Relaxed structures from a DFT study of interstitial Cl at the 90° Shockley partial in Si (Fd-3m)

They can include metastable forms and reference structures, such as a clean host or a free molecule. Learned potentials proposed many of the starting structures, and made any amorphous part.

The defect in the dipole's cell (ClSi576, charge +1), relaxed in r2SCAN:
577
Lattice="18.8602 -18.9094 0.0129 21.0645 18.9094 -0.0214 0 0 15.3992" pbc="T T T"
Si 19.68 -16.15 0.009
Si 21.861 -15.347 0.015
Si 21.755 -12.991 0.011
Si 17.337 -12.179 0.011
Si 23.937 -12.162 0.011
Si 10.549 -9.862 0.014
Si 17.283 -9.819 0.008
Si 23.904 -9.822 0.007
Si 19.504 -9.044 0.009
Si 19.518 -6.686 0.009
Si 26.121 -6.707 -0.001
Si 8.258 -5.887 0.009
Si 15.069 -5.895 0.004
Si 21.743 -5.904 0.006
Si 28.335 -5.946 0.021
Si 28.363 -3.604 0.029
Si 15.161 -3.529 0.003
Si 21.83 -3.547 0.004
Si 3.685 -2.76 0.018
Si 17.433 -2.756 0.003
Si 17.724 -0.406 0.012
Si 1.1 0.395 0.026
Si 20.239 2.748 0.004
Si 7.352 2.788 0.001
Si 13.743 2.895 0.017
Si 22.484 3.544 0.001
Si 15.949 3.609 0.007
Si 29.343 5.842 0.024
Si 16.013 5.944 0.01
Si 22.605 5.902 0.003
Si 18.222 6.715 0.003
Si 24.849 6.678 0.003
Si 24.887 9.045 0.002
Si 11.646 9.063 -0.009
Si 18.245 9.062 0.005
Si 13.849 9.831 0.026
Si 27.123 9.828 0.011
Si 20.453 9.852 -0.002
Si 20.422 12.207 -0.005
Si 27.101 12.203 0
Si 16.019 12.946 -0.01
Si 22.631 12.993 -0.006
Si 22.542 15.351 -0.009
Si 18.109 16.134 -0.01
Si 3.362 -0.401 0.079
Si 7.635 0.425 0.071
Si 13.825 12.164 0.059
Si 30.574 -2.858 0.165
Si 13.345 0.613 0.263
Si 31.089 -0.612 0.676
Si 11.134 0.616 1.255
Si 33.322 -0.601 1.676
Si 11.717 -3.426 1.805
Si 10.582 2.868 1.76
Si 16.399 -16.143 1.936
Si 18.586 -15.34 1.941
Si 18.449 -12.985 1.937
Si 25.035 -12.96 1.923
Si 13.982 -12.199 1.937
Si 20.651 -12.198 1.936
Si 13.928 -9.82 1.929
Si 20.602 -9.846 1.933
Si 27.191 -9.82 1.907
Si 22.806 -9.056 1.934
Si 29.408 -9.096 1.927
Si 9.428 -9.044 1.942
Si 16.164 -9.038 1.939
Si 29.399 -6.777 1.934
Si 16.175 -6.669 1.941
Si 22.812 -6.713 1.932
Si 9.434 -6.639 1.929
Si 25.022 -5.95 1.925
Si 18.419 -5.899 1.937
Si 11.686 -5.826 1.869
Si 25.069 -3.613 1.926
Si 4.836 -3.537 1.948
Si 18.509 -3.538 1.94
Si 33.749 -2.889 1.928
Si 20.757 -2.752 1.93
Si 14.052 -2.702 1.908
Si 27.409 -0.564 1.874
Si 21.021 -0.401 1.913
Si 23.288 0.383 1.865
Si 37.737 0.402 1.912
Si 23.579 2.733 1.919
Si 4.097 2.759 1.933
Si 16.957 2.757 1.937
Si 19.18 3.549 1.933
Si 25.864 3.489 1.913
Si 6.244 3.608 1.905
Si 12.714 3.731 1.922
Si 33.437 3.68 1.916
Si 19.29 5.904 1.929
Si 25.968 5.866 1.921
Si 32.783 5.938 1.921
Si 12.737 6.039 1.931
Si 14.95 6.743 1.935
Si 21.513 6.699 1.928
Si 8.351 6.767 1.862
Si 28.261 9.034 1.937
Si 14.954 9.071 1.946
Si 21.551 9.059 1.927
Si 23.776 9.845 1.925
Si 17.152 9.853 1.929
Si 17.117 12.196 1.927
Si 23.755 12.21 1.923
Si 19.31 12.99 1.922
Si 25.978 13.006 1.926
Si 19.218 15.34 1.914
Si 21.405 16.141 1.915
Si 21.103 18.5 1.924
Si 31.591 -6.008 2.023
Si 27.274 -2.89 1.955
Si 7.059 -2.709 1.956
Si 14.523 -0.374 2.009
Si 4.491 0.411 2
Si 16.738 0.402 1.961
Si 29.602 2.477 2.033
Si 28.228 6.635 1.958
Si 31.571 -3.682 2.091
Si 6.801 -0.342 2.107
Cl 31.776 2.238 2.079
Si 29.552 0.147 2.298
Si 11.232 -0.344 3.461
Si 34.303 0.352 3.671
Si 9.476 3.683 3.695
Si 26.093 -9.076 3.841
Si 12.782 -9.031 3.848
Si 12.792 -6.631 3.824
Si 10.657 -2.651 3.753
Si 24.235 -0.42 3.837
Si 36.599 -0.415 3.786
Si 26.446 0.335 3.798
Si 1.119 0.402 3.848
Si 13.684 2.783 3.827
Si 22.497 3.541 3.849
Si 22.616 5.904 3.849
Si 9.457 6.008 3.764
Si 24.863 6.683 3.846
Si 24.905 9.059 3.845
Si 20.413 12.196 3.848
Si 27.145 12.251 3.846
Si 22.621 12.984 3.846
Si 22.524 15.339 3.841
Si 18.116 16.146 3.838
Si 19.686 -16.147 3.874
Si 15.344 -15.343 3.911
Si 21.864 -15.342 3.872
Si 15.119 -12.986 3.873
Si 21.751 -12.992 3.864
Si 17.333 -12.192 3.865
Si 23.94 -12.196 3.859
Si 10.547 -9.869 3.863
Si 23.895 -9.855 3.857
Si 17.283 -9.832 3.862
Si 19.504 -9.053 3.86
Si 26.085 -6.751 3.852
Si 19.519 -6.696 3.859
Si 28.301 -6.054 3.858
Si 15.054 -5.868 3.864
Si 21.74 -5.909 3.858
Si 8.321 -5.807 3.863
Si 28.308 -3.751 3.87
Si 21.825 -3.556 3.856
Si 34.82 -3.603 3.877
Si 15.12 -3.492 3.87
Si 8.311 -3.392 3.854
Si 3.66 -2.77 3.864
Si 24.046 -2.776 3.854
Si 17.412 -2.742 3.867
Si 3.348 -0.409 3.871
Si 17.708 -0.393 3.923
Si 13.427 0.425 3.9
Si 19.977 0.396 3.874
Si 20.251 2.748 3.856
Si 26.856 2.68 3.914
Si 34.237 2.742 3.914
Si 7.306 2.891 3.857
Si 15.897 3.557 3.857
Si 29.338 5.827 3.906
Si 15.99 5.909 3.859
Si 31.609 6.633 3.873
Si 18.204 6.693 3.853
Si 11.647 6.775 3.852
Si 18.235 9.043 3.851
Si 11.641 9.094 3.859
Si 13.857 9.821 3.878
Si 20.443 9.841 3.852
Si 27.144 9.86 3.856
Si 13.841 12.144 3.91
Si 16.019 12.962 3.861
Si 30.443 -2.879 4.023
Si 7.71 0.6 4.124
Si 29.16 3.437 4.078
Si 29.845 -0.642 4.544
Si 9.911 0.606 5.125
Si 27.648 -0.638 5.541
Si 10.452 2.85 5.626
Si 11.707 -3.436 5.738
Si 33.421 -0.412 5.697
Si 37.725 0.393 5.712
Si 8.366 6.747 5.715
Si 21.124 18.506 5.747
Si 16.408 -16.154 5.838
Si 18.59 -15.347 5.818
Si 18.443 -12.991 5.797
Si 25.034 -12.946 5.797
Si 13.962 -12.198 5.786
Si 20.646 -12.202 5.792
Si 13.924 -9.825 5.771
Si 20.598 -9.849 5.789
Si 27.199 -9.83 5.761
Si 22.803 -9.061 5.782
Si 29.404 -9.067 5.796
Si 9.428 -9.048 5.791
Si 16.16 -9.044 5.782
Si 16.179 -6.678 5.779
Si 22.812 -6.717 5.784
Si 29.397 -6.746 5.804
Si 9.433 -6.647 5.785
Si 25.021 -5.954 5.778
Si 31.6 -5.997 5.843
Si 18.422 -5.905 5.783
Si 11.68 -5.833 5.763
Si 4.821 -3.555 5.781
Si 25.067 -3.621 5.782
Si 18.518 -3.548 5.782
Si 27.275 -2.92 5.776
Si 20.764 -2.755 5.784
Si 33.699 -2.781 5.772
Si 7.029 -2.712 5.771
Si 14.012 -2.695 5.818
Si 21.032 -0.406 5.798
Si 4.327 0.405 5.823
Si 16.577 0.409 5.846
Si 23.263 0.396 5.786
Si 23.543 2.748 5.798
Si 4.101 2.77 5.787
Si 16.944 2.751 5.785
Si 19.176 3.543 5.779
Si 25.799 3.528 5.818
Si 32.885 3.524 5.757
Si 6.254 3.629 5.802
Si 12.661 3.586 5.753
Si 12.706 5.93 5.762
Si 19.288 5.902 5.778
Si 25.959 5.892 5.781
Si 32.804 5.89 5.781
Si 14.915 6.701 5.784
Si 21.515 6.691 5.776
Si 28.221 6.666 5.812
Si 14.937 9.04 5.799
Si 21.551 9.051 5.774
Si 28.254 9.051 5.787
Si 17.143 9.823 5.776
Si 23.777 9.833 5.773
Si 17.119 12.165 5.773
Si 23.75 12.198 5.769
Si 19.306 12.99 5.771
Si 25.971 12.991 5.771
Si 19.22 15.347 5.767
Si 21.41 16.143 5.768
Si 31.573 -3.673 5.893
Si 6.534 -0.377 5.883
Si 14.257 -0.334 5.947
Si 30.646 2.668 5.864
Si 31.221 0.364 6.144
Si 9.817 -0.376 7.308
Si 26.748 0.326 7.547
Si 10.407 -2.684 7.596
Si 24.428 -0.415 7.644
Si 34.517 0.374 7.597
Si 9.477 3.676 7.585
Si 9.45 5.998 7.641
Si 19.692 -16.149 7.738
Si 21.87 -15.345 7.73
Si 15.089 -12.993 7.716
Si 21.758 -12.989 7.717
Si 17.31 -12.198 7.717
Si 23.94 -12.159 7.714
Si 10.552 -9.864 7.715
Si 17.27 -9.834 7.713
Si 23.907 -9.819 7.71
Si 12.788 -9.052 7.697
Si 19.495 -9.05 7.712
Si 26.113 -9.039 7.687
Si 12.813 -6.667 7.674
Si 19.517 -6.691 7.712
Si 26.127 -6.701 7.702
Si 8.258 -5.887 7.709
Si 15.067 -5.896 7.705
Si 21.744 -5.903 7.709
Si 28.34 -5.936 7.724
Si 28.378 -3.592 7.733
Si 34.801 -3.622 7.679
Si 8.186 -3.513 7.697
Si 15.159 -3.53 7.705
Si 21.84 -3.545 7.711
Si 3.684 -2.761 7.721
Si 17.43 -2.756 7.706
Si 24.073 -2.758 7.703
Si 17.72 -0.407 7.715
Si 36.729 -0.408 7.661
Si 1.099 0.395 7.734
Si 19.954 0.399 7.701
Si 20.232 2.748 7.714
Si 27.014 2.687 7.662
Si 34.028 2.709 7.701
Si 7.357 2.788 7.7
Si 13.74 2.895 7.715
Si 29.336 3.431 7.732
Si 22.475 3.546 7.721
Si 15.945 3.61 7.706
Si 36.246 3.553 7.701
Si 29.364 5.828 7.716
Si 16.012 5.945 7.709
Si 22.607 5.904 7.706
Si 31.613 6.644 7.7
Si 11.652 6.741 7.683
Si 18.221 6.717 7.703
Si 24.854 6.679 7.71
Si 24.889 9.045 7.704
Si 11.647 9.062 7.691
Si 18.244 9.064 7.705
Si 13.85 9.831 7.725
Si 27.125 9.826 7.715
Si 20.452 9.853 7.699
Si 20.42 12.208 7.697
Si 27.103 12.202 7.701
Si 16.017 12.951 7.686
Si 22.63 12.994 7.695
Si 22.54 15.352 7.694
Si 18.102 16.137 7.687
Si 3.361 -0.402 7.784
Si 7.636 0.424 7.771
Si 13.825 12.164 7.758
Si 30.59 -2.852 7.853
Si 13.343 0.614 7.961
Si 31.129 -0.606 8.346
Si 11.133 0.616 8.955
Si 33.333 -0.597 9.357
Si 11.715 -3.426 9.505
Si 10.583 2.867 9.46
Si 16.339 -16.145 9.64
Si 18.545 -15.343 9.643
Si 18.44 -12.987 9.638
Si 25.04 -12.958 9.623
Si 13.907 -12.254 9.636
Si 20.646 -12.196 9.636
Si 13.899 -9.862 9.628
Si 20.606 -9.84 9.633
Si 27.194 -9.819 9.607
Si 16.138 -9.061 9.638
Si 29.41 -9.095 9.626
Si 9.431 -9.043 9.641
Si 22.813 -9.042 9.634
Si 29.402 -6.776 9.633
Si 16.165 -6.685 9.64
Si 22.834 -6.692 9.632
Si 9.434 -6.639 9.629
Si 18.411 -5.907 9.637
Si 25.049 -5.911 9.626
Si 11.685 -5.825 9.568
Si 25.132 -3.56 9.628
Si 4.837 -3.538 9.648
Si 18.508 -3.544 9.64
Si 33.743 -2.887 9.626
Si 20.757 -2.753 9.631
Si 14.049 -2.702 9.607
Si 21.027 -0.401 9.614
Si 27.6 -0.432 9.585
Si 23.298 0.388 9.565
Si 37.712 0.404 9.614
Si 23.608 2.736 9.618
Si 4.116 2.759 9.634
Si 16.948 2.758 9.637
Si 32.74 3.388 9.625
Si 25.909 3.486 9.614
Si 6.258 3.61 9.605
Si 19.167 3.552 9.634
Si 12.714 3.731 9.621
Si 32.729 5.802 9.618
Si 19.288 5.907 9.629
Si 25.985 5.863 9.62
Si 12.738 6.038 9.631
Si 14.949 6.745 9.635
Si 21.513 6.703 9.628
Si 8.355 6.769 9.562
Si 28.267 9.025 9.636
Si 14.953 9.073 9.646
Si 21.55 9.062 9.626
Si 23.776 9.847 9.625
Si 17.15 9.857 9.629
Si 17.113 12.201 9.627
Si 23.754 12.211 9.623
Si 19.307 12.993 9.622
Si 25.979 13.006 9.625
Si 19.208 15.343 9.614
Si 21.396 16.143 9.615
Si 21.086 18.502 9.626
Si 31.592 -6.005 9.721
Si 27.349 -2.79 9.658
Si 7.06 -2.71 9.656
Si 14.519 -0.374 9.708
Si 4.494 0.41 9.702
Si 16.731 0.404 9.661
Si 30.385 2.645 9.727
Si 28.249 6.624 9.657
Si 31.569 -3.68 9.788
Si 6.803 -0.344 9.808
Si 29.8 0.339 10.014
Si 11.231 -0.344 11.161
Si 34.248 0.339 11.381
Si 9.482 3.683 11.396
Si 19.695 -16.146 11.549
Si 26.096 -9.07 11.538
Si 12.779 -9.031 11.544
Si 26.093 -6.743 11.549
Si 12.791 -6.632 11.523
Si 24.064 -2.763 11.546
Si 10.656 -2.651 11.453
Si 24.277 -0.409 11.522
Si 36.567 -0.413 11.486
Si 1.114 0.402 11.544
Si 26.497 0.365 11.474
Si 20.247 2.749 11.547
Si 33.996 2.705 11.528
Si 13.681 2.783 11.528
Si 22.492 3.543 11.53
Si 36.229 3.535 11.534
Si 22.619 5.906 11.544
Si 9.459 6.008 11.464
Si 31.611 6.636 11.549
Si 24.868 6.684 11.539
Si 18.233 9.046 11.55
Si 24.906 9.059 11.543
Si 20.411 12.198 11.547
Si 27.146 12.25 11.545
Si 22.619 12.985 11.545
Si 22.521 15.34 11.538
Si 18.106 16.149 11.539
Si 21.872 -15.339 11.559
Si 15.081 -13.009 11.553
Si 21.754 -12.99 11.558
Si 17.305 -12.21 11.558
Si 23.943 -12.192 11.556
Si 10.551 -9.87 11.561
Si 23.899 -9.85 11.554
Si 17.271 -9.846 11.557
Si 19.495 -9.059 11.556
Si 19.52 -6.7 11.555
Si 28.308 -6.043 11.554
Si 15.051 -5.869 11.562
Si 21.743 -5.906 11.554
Si 8.321 -5.807 11.562
Si 28.325 -3.736 11.563
Si 21.838 -3.551 11.55
Si 34.81 -3.599 11.582
Si 15.119 -3.493 11.568
Si 8.311 -3.392 11.554
Si 3.658 -2.77 11.563
Si 17.409 -2.743 11.564
Si 3.344 -0.41 11.569
Si 17.704 -0.393 11.619
Si 13.425 0.426 11.6
Si 19.971 0.397 11.567
Si 26.976 2.691 11.577
Si 7.313 2.891 11.558
Si 15.893 3.559 11.558
Si 29.359 5.819 11.615
Si 15.989 5.911 11.559
Si 18.202 6.695 11.552
Si 11.649 6.774 11.552
Si 11.642 9.093 11.558
Si 13.857 9.824 11.579
Si 20.441 9.843 11.551
Si 27.147 9.858 11.55
Si 13.838 12.147 11.612
Si 16.015 12.966 11.563
Si 30.456 -2.867 11.725
Si 29.326 3.421 11.684
Si 7.712 0.6 11.823
Si 29.895 -0.617 12.227
Si 9.912 0.606 12.826
Si 27.675 -0.626 13.218
Si 10.453 2.849 13.33
Si 16.399 -16.152 13.435
Si 11.707 -3.436 13.438
Si 33.412 -0.414 13.427
Si 37.71 0.39 13.405
Si 25.805 3.527 13.443
Si 8.366 6.748 13.413
Si 21.114 18.505 13.442
Si 18.584 -15.346 13.467
Si 18.442 -12.99 13.481
Si 25.035 -12.946 13.494
Si 13.961 -12.198 13.477
Si 20.646 -12.201 13.484
Si 13.924 -9.825 13.466
Si 20.599 -9.848 13.483
Si 27.2 -9.83 13.458
Si 22.805 -9.059 13.477
Si 29.404 -9.066 13.493
Si 9.428 -9.048 13.485
Si 16.159 -9.043 13.479
Si 16.179 -6.678 13.475
Si 22.815 -6.714 13.48
Si 29.397 -6.745 13.5
Si 9.433 -6.647 13.484
Si 31.599 -5.993 13.546
Si 18.422 -5.905 13.478
Si 25.025 -5.948 13.473
Si 11.68 -5.833 13.461
Si 4.821 -3.555 13.478
Si 25.075 -3.614 13.475
Si 18.518 -3.548 13.476
Si 27.285 -2.907 13.466
Si 20.764 -2.755 13.474
Si 33.698 -2.782 13.491
Si 7.029 -2.713 13.469
Si 14.011 -2.695 13.517
Si 21.034 -0.405 13.483
Si 4.328 0.405 13.519
Si 16.576 0.409 13.544
Si 23.265 0.398 13.458
Si 23.547 2.748 13.463
Si 4.101 2.77 13.478
Si 16.944 2.751 13.483
Si 19.176 3.543 13.473
Si 32.875 3.524 13.496
Si 6.254 3.629 13.498
Si 12.661 3.586 13.456
Si 12.706 5.93 13.463
Si 19.288 5.902 13.475
Si 25.959 5.892 13.476
Si 32.802 5.891 13.465
Si 14.915 6.701 13.485
Si 21.515 6.691 13.471
Si 28.22 6.668 13.501
Si 14.936 9.041 13.5
Si 21.551 9.051 13.472
Si 28.254 9.052 13.484
Si 17.142 9.823 13.476
Si 23.777 9.833 13.47
Si 17.118 12.165 13.472
Si 23.75 12.198 13.466
Si 19.304 12.991 13.471
Si 25.971 12.991 13.468
Si 19.218 15.347 13.464
Si 21.408 16.143 13.465
Si 31.57 -3.667 13.602
Si 6.534 -0.377 13.581
Si 14.257 -0.334 13.646
Si 30.643 2.663 13.607
Si 31.214 0.356 13.886
Si 9.817 -0.376 15.009
Si 26.711 0.305 15.219
Si 10.407 -2.684 15.296
Si 24.399 -0.422 15.327
Si 34.527 0.377 15.322
Si 26.907 2.677 15.327
Si 34.238 2.752 15.308
Si 29.184 3.451 15.347
Si 9.473 3.676 15.287
Si 9.448 5.998 15.341
Si 15.34 -15.322 15.368
Si 15.124 -12.968 15.397
Si 12.791 -9.052 15.394
Si 26.11 -9.044 15.383
Si 12.813 -6.666 15.373
Si 34.809 -3.628 15.384
Si 8.185 -3.513 15.397
Si 24.06 -2.766 15.393
Si 36.735 -0.412 15.368
Si 19.959 0.398 15.392
Si 31.611 6.643 15.378
Si 11.65 6.742 15.382
